Relaxed crystal structures

Li4RhIn (P21/m), relaxed in r2SCAN:
{"group": "P2_1/m", "cell": {"a": 5.379, "b": 4.439, "c": 8.199, "beta": 108.88}, "sites": [["Li", "2e", 0.0989, 0.25, 0.0674], ["Li", "2e", 0.1674, 0.25, 0.4025], ["Li", "2e", 0.6263, 0.25, 0.0956], ["Li", "2e", 0.7313, 0.25, 0.4242], ["Rh", "2e", 0.1062, 0.25, 0.7445], ["In", "2e", 0.6027, 0.25, 0.7411]]}

BaRhIn6 (P4/mmm), relaxed in r2SCAN:
{"group": "P4/mmm", "cell": {"a": 4.727, "c": 9.367}, "sites": [["Ba", "1a", 0, 0, 0], ["Rh", "1b", 0, 0, 0.5], ["In", "2h", 0.5, 0.5, 0.15], ["In", "4i", 0, 0.5, 0.3422]]}

Au2RhIn (P4mm), relaxed in r2SCAN:
{"group": "P4mm", "cell": {"a": 3.418, "c": 5.913}, "sites": [["Rh", "1a", 0, 0, 0], ["In", "1b", 0.5, 0.5, 0.2179], ["Au", "1a", 0, 0, 0.4937], ["Au", "1b", 0.5, 0.5, 0.7367]]}

RhInSb (F-43m), relaxed in r2SCAN:
{"group": "F-43m", "cell": {"a": 6.349}, "sites": [["Rh", "4a", 0, 0, 0], ["In", "4c", 0.25, 0.25, 0.25], ["Sb", "4d", 0.75, 0.75, 0.75]]}
